Relaxed structures: R-3m Pt3Te4(0001) on P-31m SrSb2O6(10-11)

8 cells of Pt3Te4(0001) on 3 of SrSb2O6(10-11), with [14-50] along [1-10-1]; the film is strained by +1.7% and −0.8% in the plane and −0.4% along its normal. The learned potential PET-MAD placed the film on the substrate, for up to three pairs of terminations. DFT then relaxed up to 6 Å on each side of the interface, with the rest of the substrate held and the rest of the film rigid, and the same atoms of each slab alone.

The interface (108 O, 24 Pt, 36 Sb, 18 Sr and 32 Te atoms), relaxed in r2SCAN+rVV10:
218
Lattice="-7.9291 -7.0393 0 7.9291 -7.0393 0 0 0 44.8" pbc="T T F"
O -1.557 -10.964 6.723
O -4.2 -3.925 6.723
O 1.086 -3.925 6.723
O -3.147 -6.694 6.76
O 2.139 -6.694 6.76
O 7.425 -6.694 6.76
Sb -0.042 -12.051 7.415
Sb -2.685 -5.012 7.415
Sb 2.601 -5.012 7.415
O 0.985 -10.312 7.451
O -1.658 -3.272 7.451
O 3.628 -3.272 7.451
Sr -5.14 -7.872 7.779
Sr 0.146 -7.872 7.779
Sr 5.432 -7.872 7.779
O -6.207 -5.61 8.148
O -0.921 -5.61 8.148
O 4.365 -5.61 8.148
Sb -2.625 -10.889 8.373
Sb 2.661 -10.888 8.373
Sb 0.018 -3.849 8.373
O -1.986 -9.036 8.814
O 3.3 -9.036 8.814
O 0.657 -1.996 8.814
O -1.018 -11.865 9.106
O -3.661 -4.826 9.106
O 1.625 -4.826 9.106
O -4.3 -7.923 10.132
O 0.986 -7.923 10.132
O 6.272 -7.923 10.132
O -3.327 -10.7 10.242
O 1.959 -10.7 10.242
O -0.684 -3.661 10.242
Sb -2.642 -8.887 10.7
Sb 2.644 -8.887 10.7
Sb 0.001 -1.848 10.7
O -6.942 -7.181 11.016
O -1.656 -7.181 11.016
O 3.63 -7.181 11.016
Sr 0.021 -11.896 11.345
Sr -2.623 -4.856 11.345
Sr 2.663 -4.856 11.345
O -0.996 -9.596 11.587
O 4.29 -9.596 11.587
O 1.647 -2.557 11.587
Sb -5.286 -7.893 11.874
Sb 0 -7.893 11.874
Sb 5.286 -7.893 11.874
O -4.636 -6.059 12.313
O 0.651 -6.059 12.313
O 5.937 -6.059 12.313
O -3.639 -8.864 12.443
O 1.647 -8.864 12.443
O -0.996 -1.824 12.443
O 0.996 -11.976 13.624
O -1.647 -4.937 13.624
O 3.639 -4.937 13.624
O -5.937 -7.742 13.754
O -0.651 -7.741 13.754
O 4.635 -7.741 13.754
Sb -5.286 -5.908 14.193
Sb 0 -5.908 14.193
Sb 5.286 -5.908 14.193
O -1.647 -11.243 14.48
O -4.29 -4.204 14.48
O 0.996 -4.204 14.48
Sr -2.643 -8.931 14.772
Sr 2.643 -8.931 14.772
Sr 0 -1.892 14.772
O -3.639 -6.619 15.065
O 1.647 -6.619 15.065
O 6.933 -6.619 15.065
Sb 0 -11.955 15.352
Sb -2.643 -4.915 15.352
Sb 2.643 -4.915 15.352
O 0.651 -10.121 15.791
O -1.992 -3.082 15.791
O 3.294 -3.082 15.791
O -6.282 -5.887 15.92
O -0.996 -5.886 15.92
O 4.29 -5.886 15.92
O -1.647 -8.999 17.102
O 3.639 -8.999 17.102
O 0.996 -1.96 17.102
O -0.651 -11.804 17.231
O -3.294 -4.764 17.231
O 1.992 -4.764 17.231
Sb 0 -9.97 17.67
Sb -2.643 -2.931 17.67
Sb 2.643 -2.931 17.67
O -4.29 -8.266 17.958
O 0.996 -8.266 17.958
O 6.282 -8.266 17.958
Sr -5.286 -5.954 18.25
Sr 0 -5.954 18.25
Sr 5.286 -5.954 18.25
O -3.639 -10.681 18.542
O 1.647 -10.681 18.542
O -0.996 -3.642 18.542
Sb -2.643 -8.978 18.83
Sb 2.643 -8.978 18.83
Sb 0 -1.938 18.83
O -7.279 -7.144 19.269
O -1.992 -7.144 19.269
O 3.294 -7.144 19.269
O -0.996 -9.949 19.398
O 4.29 -9.949 19.398
O 1.647 -2.909 19.398
O -4.29 -6.022 20.579
O 0.996 -6.022 20.579
O 6.282 -6.022 20.579
O -3.294 -8.826 20.709
O 1.993 -8.826 20.709
O -0.651 -1.787 20.709
Sb 0 -14.032 21.148
Sb -2.643 -6.993 21.148
Sb 2.643 -6.993 21.148
O 1 -12.335 21.437
O -1.645 -5.294 21.427
O 3.645 -5.289 21.441
Sr -0.006 -10.031 21.692
Sr -2.661 -2.986 21.703
Sr 2.617 -2.994 21.68
O -6.278 -7.709 22.006
O -0.995 -7.711 22.009
O 4.293 -7.699 22.015
Sb -5.287 -6.007 22.313
Sb -0.008 -6.009 22.313
Sb 5.29 -5.997 22.315
O -1.951 -11.222 22.784
O -4.62 -4.188 22.759
O 0.652 -4.189 22.767
O -3.634 -6.975 22.879
O 1.651 -6.962 22.878
O 6.943 -6.968 22.879
O -4.247 -10.079 23.931
O 0.989 -10.118 23.955
O -1.687 -3.036 23.985
O -5.908 -5.882 24.204
O -0.692 -5.858 24.181
O 4.668 -5.865 24.2
Sb 2.635 -11.053 24.629
Sb -0.072 -4.011 24.622
Sb -2.624 -11.061 24.657
O 0.925 -2.277 24.834
O 3.578 -9.305 24.89
O -1.725 -9.307 24.978
Sr -2.787 -7.032 25.214
Sr 2.574 -7.011 25.192
Sr 7.825 -7.03 25.21
O -3.637 -4.638 25.547
O 1.603 -4.624 25.542
O -0.967 -11.654 25.578
Sb 2.65 -2.929 25.582
Sb 0.067 -9.893 25.689
Sb -2.638 -2.873 25.724
O 0.621 -8.153 26.108
O 5.91 -8.215 26.241
O 1.608 -11.007 26.299
O -4.784 -8.335 26.341
O 4.157 -4.055 26.269
O -1.085 -3.991 26.308
Te 4.217 -9.777 28.7
Te 2.21 -6.258 28.743
Te -5.663 -6.22 28.69
Te -1.725 -6.225 28.706
Te 6.196 -6.242 28.722
Te 0.28 -2.694 28.714
Te 0.189 -9.788 28.808
Te -3.674 -9.727 28.898
Pt 2.239 -10.972 29.938
Pt 4.213 -7.443 29.923
Pt -1.713 -3.903 29.918
Pt 2.223 -3.933 29.932
Pt 0.284 -0.385 29.91
Pt -1.729 -11.017 30.027
Pt -3.7 -7.374 29.97
Pt 0.222 -7.441 29.955
Pt 0.296 -12.156 31.42
Pt -5.682 -8.629 31.391
Pt -1.748 -8.627 31.439
Pt 2.227 -8.611 31.407
Pt -3.699 -5.06 31.41
Pt 0.238 -5.097 31.392
Pt 4.193 -5.132 31.422
Pt -1.709 -1.564 31.376
Te 0.258 -9.822 32.624
Te 4.231 -9.782 32.586
Te -5.658 -6.314 32.617
Te -1.735 -6.29 32.619
Te 2.202 -6.306 32.627
Te 6.215 -6.298 32.617
Te 0.256 -2.777 32.601
Te -3.727 -9.849 32.656
Te -1.724 -10.998 35.259
Te 2.24 -10.998 35.259
Te -3.706 -7.479 35.259
Te 0.258 -7.479 35.259
Te 4.223 -7.478 35.259
Te -1.724 -3.959 35.259
Te 2.24 -3.959 35.259
Te 0.258 -0.439 35.259
Pt 0.258 -12.187 36.637
Pt -5.689 -8.667 36.637
Pt -1.725 -8.667 36.637
Pt 2.24 -8.667 36.637
Pt -3.707 -5.147 36.637
Pt 0.258 -5.147 36.637
Pt 4.222 -5.147 36.637
Pt -1.725 -1.627 36.637
Te -3.707 -9.861 38.031
Te 0.258 -9.861 38.031
Te 4.222 -9.861 38.031
Te -5.689 -6.341 38.031
Te -1.725 -6.341 38.031
Te 2.24 -6.341 38.031
Te 6.204 -6.341 38.031
Te 0.258 -2.822 38.031

The strained slab of R-3m Pt3Te4(0001) alone (24 Pt and 32 Te atoms), relaxed in r2SCAN+rVV10:
56
Lattice="-7.9291 -7.0393 0 7.9291 -7.0393 0 0 0 22.4" pbc="T T F"
Te -3.689 -9.764 6.549
Te 0.275 -9.764 6.548
Te 4.24 -9.764 6.549
Te -5.671 -6.244 6.548
Te -1.707 -6.244 6.548
Te 2.258 -6.244 6.549
Te 6.222 -6.244 6.549
Te 0.275 -2.724 6.548
Pt -1.707 -10.967 7.757
Pt 2.258 -10.967 7.757
Pt -3.689 -7.447 7.757
Pt 0.275 -7.447 7.757
Pt 4.24 -7.447 7.757
Pt -1.707 -3.928 7.757
Pt 2.258 -3.928 7.757
Pt 0.275 -0.408 7.757
Pt 0.275 -12.145 9.217
Pt -5.672 -8.626 9.217
Pt -1.707 -8.626 9.217
Pt 2.257 -8.626 9.217
Pt -3.689 -5.106 9.217
Pt 0.275 -5.106 9.217
Pt 4.24 -5.106 9.217
Pt -1.707 -1.586 9.217
Te -3.689 -9.828 10.434
Te 0.275 -9.828 10.434
Te 4.24 -9.828 10.434
Te -5.672 -6.308 10.434
Te -1.707 -6.308 10.434
Te 2.258 -6.308 10.434
Te 6.222 -6.308 10.434
Te 0.275 -2.788 10.434
Te -1.71 -11.023 13.103
Te 2.254 -11.022 13.103
Te -3.692 -7.503 13.103
Te 0.272 -7.503 13.103
Te 4.237 -7.503 13.103
Te -1.71 -3.983 13.103
Te 2.254 -3.983 13.103
Te 0.272 -0.463 13.103
Pt 0.272 -12.211 14.48
Pt -5.675 -8.691 14.48
Pt -1.711 -8.691 14.48
Pt 2.254 -8.691 14.48
Pt -3.693 -5.171 14.48
Pt 0.272 -5.171 14.48
Pt 4.236 -5.171 14.48
Pt -1.711 -1.652 14.48
Te -3.693 -9.885 15.875
Te 0.272 -9.885 15.875
Te 4.236 -9.885 15.875
Te -5.675 -6.366 15.875
Te -1.711 -6.366 15.875
Te 2.254 -6.366 15.875
Te 6.218 -6.366 15.875
Te 0.272 -2.846 15.875

The interface (108 O, 24 Pt, 36 Sb, 18 Sr and 32 Te atoms), relaxed in r2SCAN+rVV10:
218
Lattice="-7.9291 -7.0393 0 7.9291 -7.0393 0 0 0 44.8" pbc="T T F"
O -1.557 -10.964 6.737
O -4.2 -3.925 6.737
O 1.086 -3.925 6.737
O -3.147 -6.694 6.774
O 2.139 -6.694 6.774
O 7.425 -6.694 6.774
Sb -0.042 -12.051 7.429
Sb -2.685 -5.012 7.429
Sb 2.601 -5.012 7.429
O 0.985 -10.312 7.465
O -1.658 -3.272 7.465
O 3.628 -3.272 7.465
Sr -5.14 -7.872 7.792
Sr 0.146 -7.872 7.792
Sr 5.432 -7.872 7.792
O -6.207 -5.61 8.161
O -0.921 -5.61 8.161
O 4.365 -5.61 8.161
Sb -2.625 -10.889 8.387
Sb 2.661 -10.888 8.387
Sb 0.018 -3.849 8.387
O -1.986 -9.036 8.828
O 3.3 -9.036 8.828
O 0.657 -1.996 8.828
O -1.018 -11.865 9.12
O -3.661 -4.826 9.12
O 1.625 -4.826 9.12
O -4.3 -7.923 10.146
O 0.986 -7.923 10.146
O 6.272 -7.923 10.146
O -3.327 -10.7 10.256
O 1.959 -10.7 10.256
O -0.684 -3.661 10.256
Sb -2.642 -8.887 10.714
Sb 2.644 -8.887 10.714
Sb 0.001 -1.848 10.714
O -6.942 -7.181 11.03
O -1.656 -7.181 11.03
O 3.63 -7.181 11.03
Sr 0.021 -11.896 11.359
Sr -2.623 -4.856 11.359
Sr 2.663 -4.856 11.359
O -0.996 -9.596 11.601
O 4.29 -9.596 11.601
O 1.647 -2.557 11.601
Sb -5.286 -7.893 11.888
Sb 0 -7.893 11.888
Sb 5.286 -7.893 11.888
O -4.636 -6.059 12.327
O 0.651 -6.059 12.327
O 5.937 -6.059 12.327
O -3.639 -8.864 12.457
O 1.647 -8.864 12.457
O -0.996 -1.824 12.457
O 0.996 -11.976 13.638
O -1.647 -4.937 13.638
O 3.639 -4.937 13.638
O -5.937 -7.742 13.768
O -0.651 -7.741 13.768
O 4.635 -7.741 13.768
Sb -5.286 -5.908 14.207
Sb 0 -5.908 14.207
Sb 5.286 -5.908 14.207
O -1.647 -11.243 14.494
O -4.29 -4.204 14.494
O 0.996 -4.204 14.494
Sr -2.643 -8.931 14.786
Sr 2.643 -8.931 14.786
Sr 0 -1.892 14.786
O -3.639 -6.619 15.078
O 1.647 -6.619 15.078
O 6.933 -6.619 15.078
Sb 0 -11.955 15.366
Sb -2.643 -4.915 15.366
Sb 2.643 -4.915 15.366
O 0.651 -10.121 15.805
O -1.992 -3.082 15.805
O 3.294 -3.082 15.805
O -6.282 -5.887 15.934
O -0.996 -5.886 15.934
O 4.29 -5.886 15.934
O -1.647 -8.999 17.116
O 3.639 -8.999 17.116
O 0.996 -1.96 17.116
O -0.651 -11.804 17.245
O -3.294 -4.764 17.245
O 1.992 -4.764 17.245
Sb 0 -9.97 17.684
Sb -2.643 -2.931 17.684
Sb 2.643 -2.931 17.684
O -4.29 -8.266 17.972
O 0.996 -8.266 17.972
O 6.282 -8.266 17.972
Sr -5.286 -5.954 18.264
Sr 0 -5.954 18.264
Sr 5.286 -5.954 18.264
O -3.639 -10.681 18.556
O 1.647 -10.681 18.556
O -0.996 -3.642 18.556
Sb -2.643 -8.978 18.843
Sb 2.643 -8.978 18.843
Sb 0 -1.938 18.843
O -7.279 -7.144 19.282
O -1.992 -7.144 19.282
O 3.294 -7.144 19.282
O -0.996 -9.949 19.412
O 4.29 -9.949 19.412
O 1.647 -2.909 19.412
O -4.29 -6.022 20.593
O 0.996 -6.022 20.593
O 6.282 -6.022 20.593
O -3.294 -8.826 20.723
O 1.993 -8.826 20.723
O -0.651 -1.787 20.723
Sb 0 -14.032 21.162
Sb -2.643 -6.993 21.162
Sb 2.643 -6.993 21.162
O -1.645 -5.294 21.441
O 1 -12.333 21.451
O 3.644 -5.289 21.455
Sr -0.008 -10.031 21.704
Sr -2.658 -2.986 21.718
Sr 2.616 -2.991 21.697
O -6.277 -7.705 22.021
O -0.994 -7.71 22.021
O 4.293 -7.7 22.025
Sb -5.287 -6.004 22.328
Sb -0.008 -6.007 22.326
Sb 5.289 -5.999 22.327
O -1.957 -11.222 22.795
O -4.616 -4.186 22.779
O 0.648 -4.187 22.78
O -3.634 -6.971 22.893
O 1.649 -6.964 22.892
O 6.942 -6.968 22.892
O -4.253 -10.067 23.953
O 0.998 -10.103 23.968
O -1.683 -3.026 24.007
O -5.913 -5.876 24.217
O -0.691 -5.86 24.194
O 4.667 -5.869 24.211
Sb 2.638 -11.052 24.65
Sb -0.07 -4.013 24.64
Sb -2.634 -11.061 24.667
O 0.921 -2.276 24.843
O 3.583 -9.303 24.919
O -1.728 -9.304 24.978
Sr -2.787 -7.03 25.23
Sr 2.562 -7.012 25.205
Sr 7.825 -7.032 25.223
O -0.973 -11.648 25.592
O -3.637 -4.634 25.568
O 1.603 -4.625 25.555
Sb 2.643 -2.921 25.607
Sb 0.06 -9.892 25.689
Sb -2.63 -2.875 25.746
O 0.607 -8.16 26.155
O 1.598 -11.003 26.316
O 5.918 -8.228 26.312
O 4.15 -4.063 26.277
O -1.083 -4.001 26.327
O -4.807 -8.314 26.358
Te 4.275 -9.771 28.72
Te -1.671 -6.256 28.74
Te -5.591 -6.232 28.735
Te 2.295 -6.234 28.743
Te 0.367 -2.691 28.712
Te 0.25 -9.783 28.836
Te -3.577 -9.714 28.846
Te 6.268 -6.196 28.751
Pt 2.304 -10.969 30.115
Pt 0.31 -7.422 30.128
Pt 4.291 -7.425 30.093
Pt -1.647 -3.9 30.073
Pt 2.318 -3.898 30.129
Pt 0.339 -0.383 30.11
Pt -1.665 -10.963 30.231
Pt -3.633 -7.408 30.185
Te 0.358 -12.165 31.526
Te -5.625 -8.62 31.499
Te 2.308 -8.613 31.489
Te -3.627 -5.057 31.499
Te 0.315 -5.08 31.476
Te 4.271 -5.132 31.519
Te -1.647 -1.576 31.458
Te -1.657 -8.601 31.558
Te -3.636 -9.78 34.142
Te 0.329 -9.78 34.142
Te 4.293 -9.78 34.142
Te -5.618 -6.261 34.142
Te -1.653 -6.261 34.142
Te 2.311 -6.261 34.142
Te 6.276 -6.26 34.142
Te 0.329 -2.741 34.142
Pt -1.652 -10.978 35.36
Pt 2.313 -10.978 35.36
Pt -3.634 -7.459 35.36
Pt 0.33 -7.459 35.36
Pt 4.295 -7.459 35.36
Pt -1.652 -3.939 35.36
Pt 2.313 -3.939 35.36
Pt 0.33 -0.419 35.36
Pt 0.328 -12.169 36.826
Pt -5.618 -8.649 36.826
Pt -1.654 -8.649 36.826
Pt 2.311 -8.649 36.826
Pt -3.636 -5.13 36.826
Pt 0.328 -5.13 36.826
Pt 4.293 -5.13 36.826
Pt -1.654 -1.61 36.826
Te -3.637 -9.85 38.02
Te 0.328 -9.85 38.02
Te 4.292 -9.85 38.02
Te -5.619 -6.33 38.02
Te -1.655 -6.33 38.02
Te 2.31 -6.33 38.02
Te 6.274 -6.33 38.02
Te 0.328 -2.811 38.02

The strained slab of R-3m Pt3Te4(0001) alone (24 Pt and 32 Te atoms), relaxed in r2SCAN+rVV10:
56
Lattice="-7.9291 -7.0393 0 7.9291 -7.0393 0 0 0 22.4" pbc="T T F"
Te -3.637 -9.739 6.576
Te 0.328 -9.739 6.576
Te 4.293 -9.739 6.577
Te -5.619 -6.219 6.576
Te -1.654 -6.219 6.576
Te 2.31 -6.219 6.576
Te 6.275 -6.219 6.576
Te 0.328 -2.699 6.576
Pt -1.654 -10.932 7.959
Pt 2.31 -10.932 7.959
Pt -3.637 -7.412 7.959
Pt 0.329 -7.412 7.959
Pt 4.292 -7.412 7.959
Pt -1.654 -3.893 7.959
Pt 2.31 -3.893 7.959
Pt 0.328 -0.373 7.959
Te 0.329 -12.122 9.325
Te -5.618 -8.602 9.325
Te -1.654 -8.602 9.325
Te 2.311 -8.602 9.325
Te -3.636 -5.082 9.325
Te 0.328 -5.083 9.326
Te 4.293 -5.082 9.325
Te -1.654 -1.563 9.325
Te -3.628 -9.792 11.994
Te 0.337 -9.792 11.994
Te 4.301 -9.792 11.994
Te -5.61 -6.273 11.994
Te -1.646 -6.273 11.994
Te 2.319 -6.273 11.994
Te 6.283 -6.273 11.994
Te 0.337 -2.753 11.994
Pt -1.644 -10.991 13.212
Pt 2.32 -10.991 13.212
Pt -3.626 -7.471 13.212
Pt 0.338 -7.471 13.212
Pt 4.303 -7.471 13.212
Pt -1.644 -3.951 13.212
Pt 2.321 -3.951 13.212
Pt 0.338 -0.432 13.212
Pt 0.336 -12.181 14.678
Pt -5.611 -8.661 14.678
Pt -1.646 -8.661 14.678
Pt 2.318 -8.661 14.678
Pt -3.628 -5.142 14.678
Pt 0.336 -5.142 14.678
Pt 4.301 -5.142 14.678
Pt -1.646 -1.622 14.678
Te -3.629 -9.862 15.872
Te 0.336 -9.862 15.872
Te 4.3 -9.862 15.872
Te -5.611 -6.343 15.872
Te -1.647 -6.343 15.872
Te 2.318 -6.343 15.872
Te 6.282 -6.343 15.872
Te 0.336 -2.823 15.872
